Relaxed structures from a DFT study of the midpoint of the slip by 1/6[11-2] on (111) in a random fcc Al0.917Si0.083 alloy

They can include metastable forms and reference structures, such as a clean host or a free molecule. Learned potentials proposed many of the starting structures, and made any amorphous part.

The alloy (Al66Si6), relaxed in r2SCAN with the slip held at 50% of its length:
72
Lattice="8.4383 -4.8719 0 0 9.7437 0 -0.7032 0.406 13.8946" pbc="T T T"
Al 6.304 1.184 1.224
Al 6.288 -3.602 1.282
Al 2.157 -1.227 1.27
Si 4.941 -1.176 1.297
Al 7.73 -1.233 1.285
Al 0.698 1.212 1.29
Al 3.507 1.217 1.294
Al 2.111 3.652 1.297
Al 4.924 3.651 1.278
Al 7.734 3.653 1.274
Al 0.703 6.083 1.276
Al 3.536 6.092 1.338
Si 4.931 -2.842 3.625
Al 7.717 -2.843 3.594
Al 3.54 -0.425 3.59
Al 6.315 -0.421 3.578
Al 2.118 2.024 3.601
Al 4.923 2.018 3.589
Al 7.728 2.016 3.576
Al 3.529 4.45 3.613
Al 0.702 4.461 3.596
Al 6.32 4.466 3.586
Al 2.125 6.896 3.599
Al 0.706 9.33 3.585
Al 7.737 -4.464 5.892
Al 3.526 -2.034 5.89
Al 6.329 -2.029 5.895
Al 2.124 0.412 5.887
Al 4.925 0.409 5.897
Al 7.726 0.404 5.898
Al 0.721 2.84 5.891
Si 3.531 2.815 5.884
Al 6.311 2.831 5.889
Al 2.125 5.253 5.901
Al 4.923 5.272 5.885
Al 0.7 7.705 5.888
Al 6.327 -3.65 8.194
Al 2.115 -1.216 8.189
Al 4.928 -1.202 8.189
Al 7.734 -1.206 8.194
Al 0.718 1.225 8.196
Al 3.525 1.224 8.186
Si 6.307 1.218 8.185
Al 2.12 3.637 8.194
Al 4.914 3.636 8.178
Al 7.72 3.646 8.184
Al 0.69 6.088 8.194
Al 3.515 6.083 8.194
Al 4.916 -2.835 10.492
Al 7.754 -2.834 10.485
Al 0.711 -0.393 10.486
Al 3.515 -0.395 10.491
Al 6.315 -0.386 10.475
Si 2.13 2.022 10.481
Al 4.91 2.026 10.48
Al 7.721 2.03 10.475
Al 3.501 4.45 10.497
Al 0.704 4.463 10.495
Al 6.317 4.468 10.478
Al 2.115 6.907 10.506
Al 7.735 -4.454 12.787
Al 6.332 -2.01 12.766
Al 2.116 0.431 12.778
Si 4.883 0.403 12.756
Al 7.687 0.418 12.8
Al 3.529 2.817 12.796
Al 6.32 2.847 12.774
Al 0.717 2.853 12.789
Al 2.105 5.288 12.817
Al 4.92 5.29 12.799
Al 0.707 7.717 12.794
Al 3.535 -1.988 12.86

The alloy (Al66Si6), relaxed in r2SCAN with the slip held at 50% of its length:
72
Lattice="8.4383 -4.8719 0 0 9.7437 0 0 -0.812 13.8868" pbc="T T T"
Si 5.624 -1.6 1.144
Al 2.816 -1.61 1.18
Al 1.404 0.821 1.198
Al 4.243 0.771 1.166
Al 7.002 0.763 1.169
Al 2.824 3.249 1.205
Al 5.621 3.213 1.183
Al 0.006 3.257 1.173
Al 8.425 3.255 1.201
Al 1.416 5.695 1.198
Al 6.996 -4.022 1.268
Al 4.255 5.712 1.268
Al 4.258 -1.659 3.529
Al 6.997 -1.665 3.514
Al 0.015 0.803 3.598
Al 2.841 0.809 3.565
Al 5.616 0.832 3.59
Al 8.417 0.798 3.558
Al 1.402 3.238 3.582
Al 4.228 3.261 3.591
Al 7.019 3.268 3.584
Al 2.805 5.674 3.599
Al 1.415 8.111 3.577
Si 5.64 5.658 3.669
Al 7.038 -3.246 5.881
Al 2.831 -0.804 5.866
Al 5.627 -0.814 5.871
Al 8.423 -0.816 5.873
Al 1.439 1.624 5.89
Si 4.237 1.59 5.894
Al 7.017 1.615 5.885
Al 2.823 4.039 5.895
Al 5.619 4.045 5.893
Al 1.397 6.495 5.886
Al 4.22 6.499 5.882
Al 0.006 8.932 5.895
Al 5.633 -2.421 8.177
Al 8.437 -2.426 8.18
Al 1.422 0.006 8.193
Al 4.23 0.005 8.175
Si 7.006 -0.006 8.159
Al 2.828 2.42 8.189
Al 5.618 2.417 8.175
Al 8.424 2.427 8.183
Al 1.389 4.871 8.179
Al 4.22 4.871 8.183
Al 7.029 4.875 8.183
Al 2.818 7.315 8.178
Al 4.221 -1.605 10.472
Al 7.021 -1.61 10.465
Al 0.006 0.816 10.488
Si 2.827 0.809 10.488
Al 5.614 0.809 10.468
Al 8.422 0.809 10.463
Al 1.412 3.239 10.473
Al 4.215 3.238 10.488
Al 7.02 3.245 10.484
Al 2.817 5.689 10.485
Al 5.625 5.692 10.482
Al 1.41 8.135 10.48
Si 5.608 -0.759 12.69
Al 7.009 -3.216 12.79
Al 2.818 -0.807 12.764
Al 8.423 -0.813 12.763
Al 1.417 1.619 12.764
Al 4.218 1.618 12.763
Al 7.024 1.619 12.773
Al 2.822 4.065 12.795
Al 5.625 4.073 12.801
Al 8.428 4.071 12.795
Al 1.398 6.493 12.768
Al 4.236 6.523 12.794

The alloy (Al66Si6), relaxed in r2SCAN with the slip held at 50% of its length:
72
Lattice="8.4383 -4.8719 0 0 9.7437 0 0.7032 0.406 13.8961" pbc="T T T"
Si 5.622 -1.604 1.146
Al 8.422 -1.619 1.177
Al 1.406 0.814 1.167
Al 4.239 0.803 1.151
Al 7.007 0.797 1.179
Al 5.618 3.238 1.185
Al 8.445 3.244 1.164
Al 2.818 3.256 1.186
Al 1.409 5.683 1.186
Al 4.238 5.688 1.193
Al 7.019 5.698 1.173
Al 2.831 8.121 1.166
Al 4.234 -0.812 3.449
Si 5.631 6.497 3.412
Al 8.397 -3.25 3.486
Al 6.99 -0.849 3.486
Al 2.793 1.613 3.454
Al 5.614 1.627 3.532
Al 8.435 1.605 3.49
Al 1.405 4.057 3.506
Al 7.058 4.051 3.451
Al 2.861 6.494 3.499
Al 1.416 8.922 3.476
Al 4.26 4.049 3.554
Al 4.94 -2.053 5.803
Al 3.544 0.419 5.844
Al 6.294 5.273 5.794
Al 7.769 -2.02 5.89
Al 0.7 0.402 5.863
Al 6.342 0.399 5.894
Al 2.159 2.83 5.868
Si 4.94 2.817 5.922
Al 7.696 2.834 5.863
Al 0.69 5.286 5.9
Al 3.496 5.259 5.908
Al 2.108 7.714 5.864
Al 7.729 -3.662 8.163
Al 3.529 -1.215 8.153
Al 6.333 -1.21 8.172
Al 2.122 1.216 8.179
Al 4.929 1.22 8.18
Si 7.72 1.23 8.19
Al 3.521 3.639 8.19
Al 6.32 3.647 8.162
Al 0.704 3.663 8.187
Al 2.093 6.094 8.189
Al 4.927 6.093 8.161
Al 0.688 8.512 8.169
Al 6.328 -2.832 10.472
Al 2.119 -0.394 10.465
Al 4.925 -0.389 10.472
Al 7.72 -0.388 10.466
Al 0.714 2.035 10.473
Si 3.534 2.021 10.487
Al 6.315 2.025 10.472
Al 2.107 4.458 10.477
Al 4.915 4.456 10.471
Al 7.727 4.466 10.47
Al 0.685 6.9 10.468
Al 3.519 6.909 10.472
Al 4.941 -2.003 12.781
Al 7.716 -1.995 12.77
Al 0.7 0.415 12.77
Al 3.53 0.417 12.762
Si 6.316 0.431 12.752
Al 2.111 2.843 12.766
Al 4.923 2.842 12.762
Al 7.722 2.835 12.772
Al 0.676 5.283 12.774
Al 3.515 5.284 12.778
Al 6.326 5.29 12.775
Al 2.111 7.715 12.765

The alloy (Al66Si6), relaxed in r2SCAN with the slip held at 50% of its length:
72
Lattice="8.4383 -4.8719 0 0 9.7437 0 -0.7032 0.406 13.8917" pbc="T T T"
Al 7.016 -4.04 1.184
Al 2.836 -1.617 1.168
Si 5.626 -1.613 1.175
Al 1.407 0.817 1.167
Al 4.239 0.799 1.154
Al 7.006 0.791 1.157
Al -0.015 3.249 1.169
Al 2.817 3.246 1.159
Al 5.622 3.242 1.166
Al 1.408 5.682 1.174
Al 4.236 5.702 1.182
Al -0.003 8.12 1.167
Si 5.626 -3.232 3.438
Al 4.248 -0.829 3.465
Al 7.016 -0.833 3.468
Al -0.016 1.624 3.478
Al 2.82 1.612 3.453
Al 5.625 1.605 3.483
Al 1.415 4.049 3.465
Al 7.025 4.048 3.474
Al 4.232 4.055 3.466
Al -0.01 6.484 3.468
Al 2.831 6.492 3.479
Al 1.404 8.925 3.464
Al 2.822 -0.013 5.747
Si 4.196 2.423 5.701
Al 5.633 4.888 5.733
Al 4.237 -2.438 5.776
Al 7.03 -2.427 5.776
Al -0.004 0.002 5.783
Al 5.621 0.026 5.83
Al 1.448 2.421 5.787
Al 6.984 2.417 5.836
Al 0.025 4.85 5.756
Al 2.848 4.838 5.788
Al 1.4 7.297 5.776
Al 3.552 1.233 8.091
Al 4.925 3.61 8.082
Al 6.32 6.086 8.149
Al 2.115 -1.205 8.153
Al 4.918 -1.216 8.171
Al 7.716 -1.204 8.16
Al 0.72 1.229 8.174
Si 6.348 1.203 8.216
Al 2.095 3.647 8.2
Al 7.729 3.663 8.17
Al 0.667 6.095 8.154
Al 3.51 6.085 8.159
Al 4.904 2.026 10.442
Al 4.926 -2.837 10.47
Al 7.742 -2.84 10.466
Al 0.716 -0.391 10.47
Al 3.516 -0.377 10.451
Al 6.312 -0.397 10.472
Si 2.123 2.021 10.485
Al 7.725 2.032 10.462
Al 0.698 4.461 10.475
Al 3.515 4.453 10.459
Al 6.315 4.461 10.45
Al 2.116 6.91 10.464
Si 4.9 0.43 12.735
Al 3.516 2.837 12.75
Al 7.73 -4.455 12.765
Al 3.538 -1.995 12.769
Al 6.308 -1.997 12.776
Al 2.128 0.417 12.758
Al 7.709 0.409 12.765
Al 0.706 2.843 12.75
Al 6.315 2.835 12.753
Al 2.108 5.284 12.763
Al 4.923 5.29 12.766
Al 0.708 7.716 12.763

The alloy (Al66Si6), relaxed in r2SCAN with the slip held at 50% of its length:
72
Lattice="8.4383 -4.8719 0 0 9.7437 0 0 -0.812 13.8908" pbc="T T T"
Si 5.619 -1.612 1.143
Al 4.236 0.799 1.146
Al 7.011 0.795 1.146
Al 7.008 -4.04 1.181
Al 2.831 -1.622 1.158
Al 8.422 -1.623 1.16
Al 1.409 0.816 1.167
Al 2.822 3.244 1.161
Al 5.625 3.245 1.156
Al 1.411 5.681 1.154
Al 4.242 5.701 1.176
Al -0.001 8.12 1.157
Al 7.005 -0.836 3.447
Al 8.433 1.611 3.446
Si 5.634 -3.248 3.483
Al 8.421 -3.249 3.469
Al 1.409 -0.813 3.467
Al 4.24 -0.829 3.453
Al 2.824 1.618 3.458
Al 5.62 1.607 3.46
Al 4.234 4.049 3.465
Al 1.409 4.053 3.458
Al 7.025 4.058 3.462
Al 2.838 6.494 3.459
Al 8.43 -0.01 5.749
Si 4.235 2.414 5.738
Al 7.02 2.426 5.749
Al 2.835 4.855 5.737
Al 5.631 4.863 5.749
Al 1.408 7.303 5.749
Al 4.235 -2.438 5.758
Al 7.026 -2.441 5.766
Al 0.006 0.001 5.784
Al 2.824 0.01 5.767
Al 5.61 0.004 5.771
Al 1.417 2.427 5.766
Al 2.823 -1.649 8.048
Si 6.991 0.815 7.995
Al 2.828 3.26 8.017
Al 1.406 5.678 8.032
Al 7.039 -4.06 8.084
Al 5.638 -1.584 8.09
Al 8.417 -1.591 8.078
Al 1.428 0.815 8.133
Al 4.188 0.82 8.104
Al 5.627 3.211 8.051
Al 8.427 3.22 8.072
Al 4.241 5.677 8.054
Al 4.214 -1.579 10.446
Al 5.656 0.803 10.422
Al 8.413 0.813 10.383
Al 1.424 3.219 10.423
Al 4.208 3.207 10.423
Al 2.808 5.686 10.431
Al 1.411 8.151 10.432
Al 8.432 -4.053 10.486
Al 7.019 -1.637 10.487
Si 2.838 0.808 10.526
Al 7.019 3.28 10.455
Al 5.605 5.697 10.454
Al 8.428 -0.804 12.741
Al 4.237 1.618 12.742
Al 7.025 1.62 12.737
Al 1.4 6.499 12.727
Al 7.002 -3.217 12.785
Al 2.821 -0.805 12.756
Si 5.609 -0.795 12.759
Al 1.41 1.632 12.754
Al 2.82 4.067 12.751
Al 5.62 4.073 12.752
Al 8.431 4.072 12.769
Al 4.225 6.525 12.754

The alloy (Al66Si6), relaxed in r2SCAN with the slip held at 50% of its length:
72
Lattice="8.4383 -4.8719 0 0 9.7437 0 0.7032 0.406 13.8983" pbc="T T T"
Al 8.436 -1.632 1.137
Al 1.416 0.814 1.129
Al 4.228 0.8 1.137
Al 8.436 3.246 1.15
Al 1.405 5.687 1.144
Al 2.832 8.131 1.13
Si 5.629 -1.631 1.165
Al 7.015 0.793 1.152
Al 2.807 3.249 1.152
Al 5.625 3.252 1.162
Al 4.232 5.707 1.168
Al 7.011 5.703 1.18
Al 8.431 -3.252 3.449
Al 4.24 -0.833 3.44
Al 7.017 -0.841 3.437
Al 2.825 1.619 3.45
Al 8.433 1.613 3.448
Al 2.832 6.497 3.447
Al 1.411 8.93 3.443
Al 5.619 1.61 3.455
Al 1.408 4.053 3.452
Al 4.228 4.054 3.459
Al 7.022 4.056 3.458
Si 5.627 6.495 3.468
Al 7.031 -2.441 5.748
Al 2.827 0.012 5.744
Al 5.628 -0.003 5.747
Si 4.235 2.409 5.746
Al 2.832 4.856 5.75
Al 5.622 4.859 5.747
Al 1.407 7.305 5.743
Al 4.231 7.302 5.747
Al 8.429 -0.002 5.752
Al 1.424 2.437 5.752
Al 7.014 2.423 5.758
Al 8.437 4.873 5.753
Al 5.64 -1.617 8.046
Al 4.238 0.821 8.044
Si 7.001 0.81 8.026
Al 2.823 3.241 8.038
Al 8.427 3.241 8.049
Al 1.392 5.686 8.035
Al 2.815 8.12 8.029
Al 8.421 -1.607 8.053
Al 1.413 0.825 8.052
Al 5.624 3.223 8.055
Al 4.225 5.673 8.053
Al 7.034 5.681 8.06
Al 4.208 -0.821 10.308
Si 2.822 1.632 10.292
Al 8.437 1.638 10.325
Al 1.391 4.071 10.331
Al 2.819 6.491 10.346
Al 8.467 -3.227 10.376
Al 7.014 -0.774 10.399
Al 5.612 1.596 10.419
Al 4.198 4.016 10.37
Al 7.024 4.054 10.37
Al 5.631 6.494 10.362
Al 1.425 8.969 10.356
Al 4.95 -1.968 12.733
Al 3.539 0.439 12.666
Al 2.114 2.823 12.674
Al 7.715 2.818 12.741
Al 0.668 5.267 12.725
Al 3.512 5.294 12.742
Al 2.11 7.723 12.726
Al 7.718 -2.017 12.763
Al 0.677 0.398 12.762
Si 6.326 0.41 12.812
Al 4.938 2.868 12.776
Al 6.32 5.302 12.759

The alloy (Al66Si6), relaxed in r2SCAN with the slip held at 50% of its length:
72
Lattice="8.4382 -4.8718 0 0 9.7436 0 -0.7032 0.406 13.8866" pbc="T T T"
Al 4.88 -1.235 1.214
Al 3.501 6.139 1.214
Al 6.361 -3.667 1.299
Si 2.089 -1.205 1.338
Al 7.728 -1.227 1.277
Al 0.726 1.177 1.317
Al 3.502 1.222 1.302
Al 6.314 1.215 1.285
Al 2.103 3.661 1.284
Al 4.922 3.669 1.281
Al 7.792 3.655 1.313
Al 0.693 6.089 1.309
Al 4.912 -2.835 3.568
Al 7.74 -2.843 3.606
Al 3.484 -0.407 3.575
Al 6.32 -0.411 3.574
Al 2.102 2.028 3.605
Al 4.929 2.036 3.601
Al 7.744 2.043 3.606
Al 0.702 4.454 3.605
Al 3.511 4.48 3.574
Al 6.337 4.47 3.596
Al 2.093 6.937 3.579
Si 0.666 -0.364 3.68
Al 7.743 -4.457 5.901
Al 3.509 -2.025 5.887
Al 6.339 -2.031 5.881
Al 2.092 0.414 5.897
Al 4.916 0.405 5.884
Al 7.74 0.397 5.896
Si 0.698 2.828 5.882
Al 3.501 2.846 5.889
Al 6.339 2.855 5.906
Al 2.103 5.275 5.881
Al 4.931 5.287 5.885
Al 0.696 7.73 5.904
Al 6.348 -3.657 8.194
Al 4.922 -1.219 8.186
Al 7.741 -1.24 8.18
Al 0.693 1.211 8.194
Al 3.507 1.217 8.191
Al 6.338 1.232 8.19
Al 2.096 3.643 8.176
Al 4.937 3.662 8.186
Si 7.753 3.674 8.21
Al 0.695 6.096 8.189
Al 3.514 6.094 8.186
Al 2.093 8.527 8.192
Si 7.756 -2.875 10.475
Al 4.938 -2.844 10.476
Al 3.513 -0.406 10.487
Al 6.342 -0.426 10.474
Al 2.094 2.018 10.503
Al 4.928 2.037 10.483
Al 7.747 2.041 10.496
Al 0.687 4.438 10.479
Al 3.512 4.46 10.474
Al 6.344 4.474 10.484
Al 2.105 6.897 10.488
Al 0.705 9.335 10.498
Si 3.532 7.688 12.7
Al 7.723 -4.448 12.779
Al 6.313 -2.031 12.778
Al 2.121 0.355 12.84
Al 4.934 0.407 12.77
Al 7.746 0.404 12.787
Al 0.692 2.815 12.804
Al 3.519 2.83 12.792
Al 6.351 2.853 12.811
Al 2.11 5.261 12.771
Al 4.911 5.299 12.785
Al 0.756 7.723 12.855

The alloy (Al66Si6), relaxed in r2SCAN with the slip held at 50% of its length:
72
Lattice="8.4382 -4.8718 0 0 9.7436 0 0 -0.812 13.8944" pbc="T T T"
Al 5.614 -1.64 1.138
Al 7.033 -4.062 1.198
Si 2.766 -1.619 1.179
Al 1.412 0.819 1.182
Al 4.203 0.766 1.206
Al 7.038 0.808 1.2
Al 0.001 3.245 1.178
Al 2.82 3.249 1.186
Al 5.627 3.248 1.202
Al 1.422 5.681 1.191
Al 4.194 5.745 1.194
Al 0.042 8.124 1.252
Al 4.173 -1.619 3.511
Al 7.025 -1.615 3.553
Al 0.015 0.788 3.574
Al 2.788 0.819 3.592
Al 5.62 0.811 3.576
Al 1.389 3.241 3.581
Al 4.209 3.254 3.584
Al 7.032 3.258 3.596
Al 0.014 5.732 3.57
Al 2.794 5.691 3.604
Al 5.616 5.692 3.571
Si 1.428 8.152 3.615
Al 7.053 -3.243 5.873
Al 2.803 -0.806 5.88
Al 5.618 -0.814 5.864
Si 1.403 1.602 5.889
Al 4.204 1.624 5.885
Al 7.039 1.637 5.895
Al 2.796 4.047 5.885
Al 0.003 4.058 5.875
Al 5.629 4.071 5.892
Al 1.396 6.518 5.895
Al 4.216 6.504 5.878
Al 0.01 8.94 5.891
Al 5.632 -2.438 8.176
Al 1.396 -0.005 8.185
Al 4.214 -0.004 8.182
Al 7.04 0.01 8.177
Al 0.01 2.418 8.176
Al 2.799 2.427 8.174
Al 5.64 2.445 8.186
Al 1.396 4.879 8.176
Al 4.216 4.875 8.177
Al 7.052 4.87 8.192
Si 0.011 7.326 8.185
Al 2.796 7.311 8.181
Al 4.218 -1.634 10.48
Al 7.046 -1.649 10.469
Si 0.016 0.785 10.486
Al 2.8 0.802 10.484
Al 5.635 0.81 10.483
Al 1.399 3.232 10.479
Al 4.216 3.248 10.478
Al 7.05 3.257 10.482
Al 0.006 5.69 10.472
Al 2.811 5.684 10.475
Al 5.631 5.68 10.485
Al 1.402 8.119 10.474
Si 4.215 6.488 12.745
Al 7.04 -3.267 12.757
Al 2.817 -0.843 12.781
Al 5.623 -0.828 12.771
Al 1.408 1.614 12.769
Al 4.224 1.617 12.785
Al 7.048 1.623 12.794
Al 0.005 4.058 12.775
Al 2.823 4.075 12.776
Al 5.63 4.067 12.784
Al 1.427 6.5 12.792
Al 0.01 8.925 12.782

The alloy (Al66Si6), relaxed in r2SCAN with the slip held at 50% of its length:
72
Lattice="8.4382 -4.8718 0 0 9.7436 0 0.7032 0.406 13.8981" pbc="T T T"
Al 4.213 5.712 1.143
Al 5.598 -1.624 1.155
Al 8.44 -1.618 1.171
Al 1.412 0.798 1.186
Al 4.2 0.801 1.192
Al 7.03 0.814 1.179
Al 2.806 3.241 1.194
Al 5.628 3.249 1.173
Al 8.463 3.253 1.171
Al 1.414 5.682 1.185
Al 7.029 5.686 1.161
Si 2.817 8.113 1.158
Al 8.408 -3.249 3.445
Si 1.405 8.936 3.409
Al 4.152 -0.805 3.489
Al 7.02 -0.801 3.479
Al 5.617 1.628 3.495
Al 8.465 1.649 3.496
Al 1.42 4.047 3.547
Al 4.239 4.079 3.459
Al 7.063 4.065 3.48
Al 2.81 6.517 3.458
Al 5.609 6.515 3.462
Al 2.772 1.621 3.555
Al 0.734 0.403 5.802
Al 3.484 5.264 5.845
Al 2.086 7.748 5.822
Al 4.921 -2.035 5.859
Al 7.783 -2.033 5.851
Al 3.529 0.411 5.913
Al 6.329 0.398 5.875
Si 2.098 2.838 5.929
Al 4.881 2.845 5.865
Al 7.724 2.85 5.896
Al 0.701 5.296 5.89
Al 6.337 5.282 5.851
Al 7.757 -3.665 8.166
Al 3.503 -1.227 8.175
Al 6.335 -1.229 8.167
Al 2.092 1.206 8.177
Al 4.921 1.216 8.192
Al 7.74 1.232 8.186
Al 0.704 3.642 8.183
Al 3.501 3.655 8.169
Al 6.341 3.66 8.172
Al 2.103 6.114 8.168
Al 4.923 6.087 8.161
Si 0.72 8.551 8.195
Al 6.341 -2.845 10.474
Al 2.111 -0.41 10.474
Al 4.921 -0.419 10.474
Al 7.739 -0.431 10.471
Si 0.719 2.003 10.475
Al 3.499 2.023 10.477
Al 6.331 2.028 10.478
Al 2.1 4.451 10.469
Al 4.922 4.467 10.468
Al 7.756 4.475 10.463
Al 0.71 6.909 10.469
Al 3.52 6.9 10.473
Si 4.923 -2.032 12.753
Al 7.736 -2.041 12.762
Al 0.718 0.404 12.765
Al 3.524 0.377 12.78
Al 6.318 0.39 12.774
Al 2.108 2.829 12.771
Al 4.922 2.837 12.778
Al 7.748 2.841 12.773
Al 0.708 5.273 12.769
Al 3.524 5.282 12.772
Al 6.337 5.284 12.763
Al 2.142 7.712 12.784

The alloy (Al66Si6), relaxed in r2SCAN with the slip held at 50% of its length:
72
Lattice="8.4382 -4.8718 0 0 9.7436 0 -0.7032 0.406 13.8906" pbc="T T T"
Al 4.214 5.714 1.148
Al 7.035 -4.061 1.173
Si 2.805 -1.612 1.186
Al 5.599 -1.635 1.153
Al 1.409 0.791 1.183
Al 4.208 0.798 1.171
Al 7.032 0.807 1.175
Al -0.002 3.238 1.168
Al 2.808 3.248 1.162
Al 5.626 3.249 1.172
Al 1.413 5.698 1.169
Al 0.025 8.129 1.183
Al 2.801 6.538 3.435
Al 5.617 -3.236 3.468
Si 1.4 -0.789 3.46
Al 4.191 -0.802 3.466
Al 7.022 -0.815 3.468
Al -0.004 1.606 3.478
Al 2.802 1.62 3.463
Al 5.626 1.631 3.492
Al 1.397 4.061 3.466
Al 4.213 4.072 3.451
Al 7.039 4.064 3.483
Al -0.002 6.509 3.479
Si 1.397 2.412 5.694
Al 2.81 4.88 5.734
Al 1.425 7.312 5.733
Al 4.218 -2.411 5.766
Al 7.073 -2.447 5.797
Al 2.776 0.027 5.774
Al 5.626 0.005 5.789
Al 4.19 2.447 5.788
Al 7.043 2.458 5.837
Al 0.016 4.842 5.797
Al 5.604 4.899 5.765
Al -0.008 9.713 5.798
Al 0.712 1.248 8.116
Al 2.096 3.637 8.087
Al 4.952 3.65 8.147
Al 0.685 6.124 8.142
Al 3.512 6.084 8.135
Al 2.069 8.534 8.129
Al 4.917 -1.24 8.166
Al 7.717 -1.225 8.203
Al 3.533 1.196 8.172
Al 6.334 1.216 8.187
Si 7.753 3.691 8.224
Al 6.36 6.069 8.169
Al 0.708 -0.391 10.448
Al 3.512 4.461 10.436
Si 7.746 -2.867 10.482
Al 3.51 -0.42 10.461
Al 6.332 -0.433 10.482
Al 2.095 2.025 10.452
Al 4.925 2.026 10.471
Al 7.748 2.032 10.471
Al 0.706 4.452 10.453
Al 6.344 4.471 10.471
Al 2.116 6.904 10.453
Al 4.927 6.892 10.47
Si 3.512 7.707 12.737
Al 7.753 -4.47 12.76
Al 6.33 -2.048 12.755
Al 2.115 0.379 12.766
Al 4.911 0.383 12.761
Al 7.74 0.4 12.761
Al 0.703 2.829 12.761
Al 3.516 2.839 12.753
Al 6.343 2.839 12.774
Al 2.119 5.292 12.75
Al 4.927 5.283 12.757
Al 0.738 7.725 12.773

The alloy (Al66Si6), relaxed in r2SCAN with the slip held at 50% of its length:
72
Lattice="8.4382 -4.8718 0 0 9.7436 0 0 -0.812 13.8915" pbc="T T T"
Al 5.601 -1.629 1.146
Al 4.21 5.707 1.144
Al 7.039 -4.059 1.162
Si 2.803 -1.619 1.154
Al 8.437 -1.629 1.169
Al 1.408 0.789 1.174
Al 4.202 0.795 1.161
Al 7.033 0.81 1.154
Al 2.808 3.25 1.161
Al 5.627 3.25 1.161
Al 1.413 5.697 1.16
Al 0.031 8.132 1.171
Al 2.795 6.53 3.444
Al 5.615 -3.242 3.454
Si 1.397 -0.78 3.485
Al 4.178 -0.814 3.451
Al 7.027 -0.808 3.457
Al 0.004 1.621 3.47
Al 2.794 1.613 3.462
Al 5.621 1.621 3.457
Al 1.404 4.058 3.47
Al 4.213 4.07 3.455
Al 7.045 4.069 3.467
Al 0.01 6.52 3.455
Si 1.407 2.42 5.735
Al 4.199 2.432 5.75
Al 0.006 4.874 5.745
Al 1.407 7.327 5.748
Al 4.213 -2.436 5.75
Al 7.043 -2.442 5.761
Al 0.013 0.014 5.778
Al 2.788 0.014 5.769
Al 5.615 -0.001 5.756
Al 7.035 2.446 5.758
Al 2.807 4.867 5.754
Al 5.636 4.881 5.769
Al 2.813 -1.619 8.049
Al 2.795 3.239 8.045
Al 0.013 3.257 8.02
Al 5.62 3.258 8.05
Si 0.003 8.095 8.004
Al 7.069 -4.084 8.138
Al 5.633 -1.621 8.061
Al 1.375 0.788 8.129
Al 4.205 0.814 8.067
Al 7.046 0.845 8.066
Al 1.404 5.707 8.06
Al 4.227 5.69 8.071
Al 7.044 -1.671 10.432
Al 4.212 -1.641 10.444
Al 5.638 0.812 10.444
Al 1.399 3.204 10.433
Al 4.219 3.252 10.437
Al 7.072 3.28 10.384
Al 2.806 5.69 10.444
Al 1.386 8.136 10.39
Si 0.023 0.826 10.519
Al 2.819 0.797 10.473
Al 0.007 5.651 10.464
Al 5.608 5.686 10.486
Al 5.619 -0.83 12.741
Al 2.821 4.074 12.742
Al 5.639 4.06 12.746
Al 0.017 8.922 12.737
Al 7.03 -3.261 12.754
Al 2.814 -0.846 12.754
Al 1.414 1.611 12.767
Al 4.226 1.622 12.756
Al 7.047 1.627 12.751
Al 0.005 4.047 12.755
Al 1.433 6.499 12.752
Si 4.205 6.503 12.782

The alloy (Al66Si6), relaxed in r2SCAN with the slip held at 50% of its length:
72
Lattice="8.4382 -4.8718 0 0 9.7436 0 0.7032 0.406 13.896" pbc="T T T"
Al 5.612 -1.638 1.132
Al 8.429 -1.624 1.138
Al 7.031 0.809 1.139
Al 8.464 3.262 1.146
Al 1.41 5.7 1.148
Al 7.044 5.686 1.139
Al 1.404 0.791 1.174
Al 4.208 0.797 1.159
Al 2.811 3.25 1.157
Al 5.625 3.241 1.161
Al 4.213 5.702 1.151
Si 2.797 8.133 1.179
Al 4.186 -0.815 3.44
Al 7.028 -0.808 3.443
Al 8.448 1.65 3.446
Al 7.044 4.068 3.449
Al 5.616 6.504 3.446
Al 8.438 -3.248 3.459
Al 2.796 1.618 3.459
Al 5.623 1.623 3.455
Al 1.404 4.059 3.455
Al 4.213 4.067 3.451
Al 2.792 6.53 3.451
Si 1.391 8.955 3.468
Al 7.044 -2.434 5.749
Al 2.796 0.006 5.749
Al 5.617 0.001 5.748
Al 8.446 -0.002 5.743
Si 1.405 2.416 5.733
Al 2.803 4.865 5.748
Al 8.449 4.881 5.749
Al 4.211 7.313 5.749
Al 4.204 2.434 5.756
Al 7.043 2.45 5.753
Al 5.629 4.879 5.75
Al 1.399 7.33 5.755
Al 8.448 -1.635 8.03
Al 1.401 0.807 8.041
Al 7.036 0.828 8.032
Al 2.808 3.237 8.041
Si 8.436 3.267 8.03
Al 1.399 5.688 8.033
Al 2.803 8.12 8.049
Al 5.62 -1.627 8.06
Al 4.21 0.803 8.067
Al 5.645 3.254 8.052
Al 4.229 5.685 8.058
Al 7.042 5.688 8.058
Si 8.451 -3.276 10.298
Al 7.059 -0.804 10.312
Al 8.438 1.639 10.321
Al 2.788 6.471 10.33
Al 1.406 8.917 10.327
Al 4.23 -0.838 10.417
Al 2.788 1.606 10.376
Al 5.626 1.625 10.357
Al 1.392 4.011 10.353
Al 4.224 4.06 10.358
Al 7.058 4.09 10.358
Al 5.647 6.523 10.426
Al 7.724 -2.071 12.667
Al 0.707 0.418 12.688
Al 6.306 0.363 12.721
Al 4.927 2.829 12.745
Al 7.754 2.835 12.73
Al 0.707 5.278 12.714
Al 3.539 5.312 12.735
Al 2.163 7.731 12.734
Si 4.919 -2.034 12.809
Al 3.509 0.393 12.771
Al 2.13 2.854 12.767
Al 6.324 5.251 12.77
